Relaxed structures: amorphous Al52Zr48 oxide

A learned potential made each cell by melting and quenching, and DFT then relaxed it at 0 K.

A cell of the glass, with its volume free (Al18O61Zr17), relaxed in r2SCAN+rVV10:
96
Lattice="10.2684 0 0 0 10.2684 0 0 0 10.2684" pbc="T T T"
O 8.503 1.221 0.232
Al 2.551 6.45 0.21
Al 9.23 7.178 0.208
Al 7.177 4.823 0.303
O 1.324 5.242 0.328
O 7.511 7.648 0.254
O 0.231 2.984 0.438
O 1.752 8.042 0.415
O 6.094 1.032 0.455
O 6.189 3.381 0.541
O 8.934 5.309 0.669
Zr 7.53 9.714 0.883
O 1.022 0.693 0.965
O 5.443 8.915 1.066
Al 4.909 2.243 1.167
O 3.775 0.816 1.397
Al 9.765 1.649 1.413
O 3.8 6.475 1.445
Zr 5.765 6.955 1.617
O 9.84 7.474 1.838
Zr 0.828 9.127 1.924
Zr 0.45 4.54 2.079
O 6.87 5.276 2.192
O 1.886 3.22 2.44
O 9.483 0.197 2.541
O 9.051 2.87 2.645
O 7.434 8.267 2.594
O 4.865 2.615 2.933
O 2.698 8.984 2.917
Al 3.475 0.308 3.047
O 1.64 5.876 2.981
Al 7.941 4.207 3.186
O 7.006 0.767 3.287
O 9.269 5.313 3.562
O 5.083 7.485 3.631
Zr 2.994 6.97 3.73
Zr 9.032 7.312 3.737
O 0.512 8.369 3.931
Zr 3.047 3.34 4.004
Zr 6.328 9.121 4.087
O 4.78 0.165 4.322
O 2.636 1.267 4.299
Al 5.923 1.983 4.309
O 4.072 5.181 4.306
Zr 8.856 0.949 4.436
O 6.921 3.714 4.551
O 8.318 9.243 4.78
O 7.282 6.934 4.979
O 1.654 3.695 5.349
Zr 5.746 5.66 5.316
O 0.381 0.422 5.526
O 4.615 2.422 5.564
O 7.06 1.354 5.745
O 9.281 2.56 5.656
O 2.138 6.899 5.705
Al 3.67 0.786 5.814
Zr 1.078 8.796 5.849
O 9.568 7.458 6.06
O 3.101 9.313 6.143
O 6.241 9.024 6.227
Al 7.943 8.361 6.344
Zr 0.891 2.359 6.541
O 4.621 6.934 6.47
Zr 7.729 3.264 6.822
O 6.088 4.394 6.907
Al 4.613 8.721 6.973
O 2.767 1.71 7.119
Al 3.078 6.198 7.068
O 9.241 4.684 7.175
Al 6.712 0.301 7.345
O 8.422 9.851 7.319
O 4.867 0.339 7.421
O 3.5 4.563 7.407
Al 9.126 6.396 7.387
Zr 4.445 2.943 7.636
O 7.547 7.169 7.679
O 0.675 8.837 7.868
O 6.692 1.963 8.152
O 1.244 3.397 8.333
O 0.247 1.147 8.414
O 2.574 6.861 8.647
Al 9.661 9.901 8.564
O 4.763 8.252 8.692
O 9.894 6.532 8.94
Al 6.445 7.586 9.038
Al 1.946 8.508 9.002
O 6.725 9.58 9.096
O 8.07 3.716 9.189
O 2.69 10.077 9.219
Zr 10.078 4.435 9.259
Zr 1.808 1.724 9.627
O 3.935 2.299 9.623
Zr 4.667 10.093 9.799
Al 7.204 2.236 9.861
O 5.987 5.996 9.902
O 9.449 9.078 10.144

A cell of the glass, with its volume free (Al18O61Zr17), relaxed in r2SCAN+rVV10:
96
Lattice="10.3479 0 0 0 10.3479 0 0 0 10.3479" pbc="T T T"
O 6.379 1.415 0.132
Al 7.004 3.14 0.119
O 2.744 7.706 0.057
Al 1.217 8.689 0.218
O 4.137 10.047 0.202
O 8.698 0.033 0.43
Al 1.909 2.784 0.523
Al 4.209 4.696 0.553
O 5.488 3.569 1.097
O 4.837 6.231 1.062
O 6.404 8.259 1.09
Zr 4.721 1.442 1.35
O 0.395 3.124 1.419
O 7.962 6.135 1.39
Zr 4.336 8.277 1.379
O 2.858 4.063 1.451
Zr 9.72 4.912 1.609
O 7.916 3.051 1.692
O 0.91 9.352 1.809
O 2.277 1.48 1.974
Zr 8.214 0.839 2.102
O 0.712 6.084 2.418
O 4.268 10.172 2.604
O 2.861 8.008 2.794
O 6.322 1.285 2.927
Al 0.912 2.231 2.885
Zr 7.227 7.398 2.862
Zr 2.218 9.971 3.105
O 9.812 1.357 3.235
Zr 6.568 3.679 3.163
Al 3.155 3.986 3.219
O 7.827 9.407 3.18
O 4.597 3.066 3.402
O 8.716 4.605 3.485
Al 1.937 6.683 3.538
O 5.402 8.013 3.557
O 6.271 5.627 3.655
O 1.619 3.47 3.881
O 3.316 5.579 3.917
Zr 5.546 10.029 4.291
O 8.562 7.366 4.477
O 1.435 0.881 4.56
Al 8.439 9.176 4.917
O 8.193 0.817 4.974
O 3.553 9.89 5.048
Al 9.995 1.027 5.092
O 7.004 3.566 5.247
O 0.346 5.324 5.227
Zr 4.938 6.24 5.172
O 1.886 7.411 5.178
Zr 8.689 5.464 5.298
Al 1.181 3.699 5.609
O 6.827 9.037 5.632
O 5.527 1.168 5.732
Al 7.155 1.896 5.736
O 9.945 9.642 5.671
Al 2.63 0.809 6.042
O 10.182 2.58 6.026
O 2.543 2.585 6.196
Al 2.917 8.449 6.233
O 6.762 6.189 6.32
O 4.617 7.887 6.29
Al 1.191 6.347 6.539
O 4.548 4.859 6.581
O 1.846 9.743 6.82
O 1.586 4.673 7.142
O 8.615 4.519 7.246
O 10.059 7.05 7.199
Zr 6.47 4.306 7.388
Al 5.36 1.253 7.529
O 7.187 2.045 7.461
Zr 6.523 8.247 7.489
O 2.429 7.253 7.6
O 3.598 0.901 7.707
Zr 0.088 9.369 7.818
O 8.348 9.266 7.908
Zr 3.108 3.458 7.981
O 9.806 0.984 8.133
O 5.068 2.924 8.096
Zr 9.852 3.115 8.233
O 6.017 10.121 8.252
O 7.774 7.005 8.728
Al 9.519 6.599 8.837
O 5.145 7.375 8.918
Zr 7.896 0.594 9.023
Al 3.42 6.852 8.982
O 1.352 2.982 9.158
Al 3.093 0.436 9.336
O 3.535 5.084 9.307
O 6.617 4.61 9.448
O 1.535 10.034 9.439
O 8.468 2.65 9.552
O 10.315 8.012 9.557
O 9.814 5.159 9.822
O 3.411 2.095 10.078
Zr 6.611 6.547 10.245

A cell of the glass, with its volume free (Al20O66Zr18), relaxed in r2SCAN+rVV10:
104
Lattice="10.7253 0 0 0 10.7253 0 0 0 10.7253" pbc="T T T"
O 5.754 2.705 0.078
Zr 7.638 6.05 0.425
Al 4.508 1.504 0.637
Al 2.127 3.564 0.589
O 2.91 5.179 0.696
O 0.259 8.615 0.75
O 9.687 1.455 1.055
O 6.008 5.251 1.178
Al 9.366 8.189 1.16
O 6.635 7.811 1.312
O 3.21 2.372 1.446
O 2.488 9.788 1.432
Zr 0.548 10.594 1.55
Al 6.056 3.552 1.669
Zr 7.652 0.787 1.814
O 9.043 6.622 1.892
O 5.4 0.842 2.031
O 9.092 9.745 1.953
O 7.524 2.738 2.068
O 3.785 7.063 2.062
O 1.612 4.148 2.381
Al 2.56 5.707 2.463
O 1.014 1.642 2.604
Al 10.128 2.434 2.551
Al 5.438 7.527 2.562
O 4.974 3.599 3.022
O 9.764 4.021 3.087
O 1.285 6.81 3.124
Zr 2.42 8.77 3.293
Zr 2.692 2.791 3.402
O 0.515 9.615 3.432
O 4.982 8.955 3.467
O 7.211 10.399 3.493
O 9.198 1.288 3.552
Zr 10.2 5.789 3.731
O 5.755 6.454 3.936
Zr 5.216 0.2 3.971
O 3.236 5.026 4.107
Zr 9.097 9.642 4.079
Al 5.023 4.849 4.235
O 2.968 10.429 4.405
O 9.459 7.689 4.454
O 4.079 1.827 4.798
O 3.302 7.685 4.771
Al 8.442 1.759 5.053
O 6.683 1.597 5.215
O 1.578 2.225 5.187
O 0.717 5.078 5.314
O 8.822 5.444 5.419
Zr 5.248 7.937 5.491
O 7.481 8.749 5.456
Al 8.265 7.156 5.746
O 8.862 0.148 5.786
Al 2.441 0.751 5.787
O 5.34 4.237 5.852
Zr 2.43 6.195 5.877
O 5.246 10.018 5.928
O 9.551 2.486 6.243
O 6.655 6.655 6.393
Zr 5.164 2.312 6.495
Zr 0.743 3.476 6.571
O 0.99 10.488 6.578
O 1.482 7.621 6.718
O 4.245 6.689 6.795
Zr 7.05 10.243 6.896
O 2.501 4.347 7.146
Al 8.885 5.169 7.166
O 3.36 1.385 7.273
Zr 10.032 0.767 7.434
O 8.934 6.977 7.471
Al 1.428 9.079 7.621
Zr 5.689 5.55 7.749
O 6.663 1.384 7.805
O 7.478 4.327 7.844
O 10.266 4.512 8.025
O 0.855 1.925 8.095
O 8.862 9.893 8.08
O 6.371 8.991 8.226
O 5.128 3.448 8.267
Al 3.425 3.922 8.585
Al 9.257 8.254 8.613
O 2.485 9.925 8.713
O 0.23 8.529 8.805
Al 2.479 1.078 8.988
O 3.952 5.509 9.032
O 9.096 1.859 9.096
Zr 7.176 2.766 9.21
O 6.263 6.542 9.588
O 2.725 2.849 9.706
Al 10.15 4.652 9.795
O 3.837 0.487 10.164
Al 10.472 1.882 10.223
O 10.564 6.226 10.237
Al 0.846 7.596 10.183
O 2.55 7.724 10.203
Zr 6.56 9.032 10.192
O 1.018 0.677 10.345
O 8.425 4.355 10.28
O 8.505 8.037 10.262
Al 3.144 9.526 10.385
O 4.683 8.682 10.629
O 7.124 0.127 10.692
O 0.396 3.471 10.663
Zr 4.228 6.584 10.669

A cell of the glass, with its volume free (Al20O66Zr18), relaxed in r2SCAN+rVV10:
104
Lattice="10.6627 0 0 0 10.6627 0 0 0 10.6627" pbc="T T T"
O 7.773 9.021 0.06
Zr 8.718 4.458 0.178
Zr 1.227 5.698 0.19
O 6.083 7.283 0.456
Zr 4.613 0.763 0.635
O 3.194 6.372 0.58
Al 7.843 7.267 0.749
O 6.71 1.56 0.827
O 3.955 2.727 0.989
O 4.809 9.456 0.984
O 2.528 10.632 1.342
O 9.057 2.887 1.39
O 1.083 7.447 1.381
Zr 2.899 8.529 1.363
O 7.63 5.562 1.494
O 0.637 1.62 1.56
O 10.248 5.305 1.597
O 1.823 4.434 2.036
O 4.97 4.878 1.963
O 8.897 7.854 2.163
Al 7.797 2.007 2.351
Al 10.427 6.904 2.431
Al 4.825 3.02 2.497
O 4.184 7.451 2.623
Zr 0.118 3.254 2.665
Al 6.557 5.031 2.717
O 4.837 1.206 2.752
Zr 3.277 5.533 2.829
O 6.604 3.263 2.95
Zr 1.295 0.2 3.133
O 7.486 0.256 3.096
Al 8.59 9.428 3.126
O 10.191 10.064 3.171
O 2.259 8.981 3.296
O 9.046 2.518 3.797
Al 5.879 0.44 3.928
O 1.346 2.081 3.941
O 0.749 6.651 3.872
O 3.971 3.661 3.967
O 6.497 6.257 4.001
Zr 5.096 7.748 4.395
O 7.927 8.53 4.53
O 9.115 5.563 4.625
O 3.468 6.437 4.702
O 5.253 9.68 4.691
O 0.366 4.08 5.004
Al 7.908 6.735 4.97
Zr 1.572 8.162 5.143
O 1.464 10.259 5.236
O 5.81 1.499 5.392
Al 4.543 2.793 5.428
Zr 8.97 3.559 5.52
Al 0.055 5.899 5.495
Al 1.638 2.83 5.556
O 10.316 7.904 5.709
O 3.167 1.808 5.907
O 7.241 4.228 6.082
O 1.609 6.416 6.27
O 4.935 7.385 6.428
Zr 8.842 9.056 6.472
O 9.169 0.277 6.577
O 4.753 4.065 6.626
Zr 3.4 5.685 6.717
O 7.776 7.103 6.662
Zr 2.155 0.267 6.939
O 0.795 1.893 6.853
O 2.147 4.029 6.877
Zr 5.781 0.251 7.192
O 10.084 5.473 7.227
O 2.027 8.733 7.306
O 9.309 2.902 7.414
O 6.916 9.312 7.353
Al 6.302 7.542 7.571
O 4.014 10.164 7.551
Al 9.929 1.232 7.916
Zr 6.442 4.009 7.889
O 6.311 1.932 8.092
Zr 0.543 3.761 8.14
Al 3.526 8.511 8.363
O 9.598 8.517 8.417
O 0.698 10.582 8.376
O 6.29 5.958 8.451
O 3.442 6.628 8.498
Al 9.809 6.548 8.68
O 5.228 8.212 8.988
Al 0.903 8.803 8.99
O 8.646 0.616 9.213
O 0.736 7.048 9.335
O 0.184 2.144 9.383
O 4.798 4.138 9.449
O 5.868 0.081 9.646
O 7.557 3.383 9.633
O 3.108 1.435 9.691
Al 7.164 1.533 9.729
O 2.057 4.154 9.698
O 10.316 4.828 9.659
O 2.559 9.02 9.827
Al 9.086 9.665 9.788
Al 3.449 3.171 10.025
Zr 4.847 6.126 9.99
O 8.61 6.511 10.003
Zr 1.203 0.742 10.433
Al 6.006 9.028 10.393
O 0.021 9.688 10.534
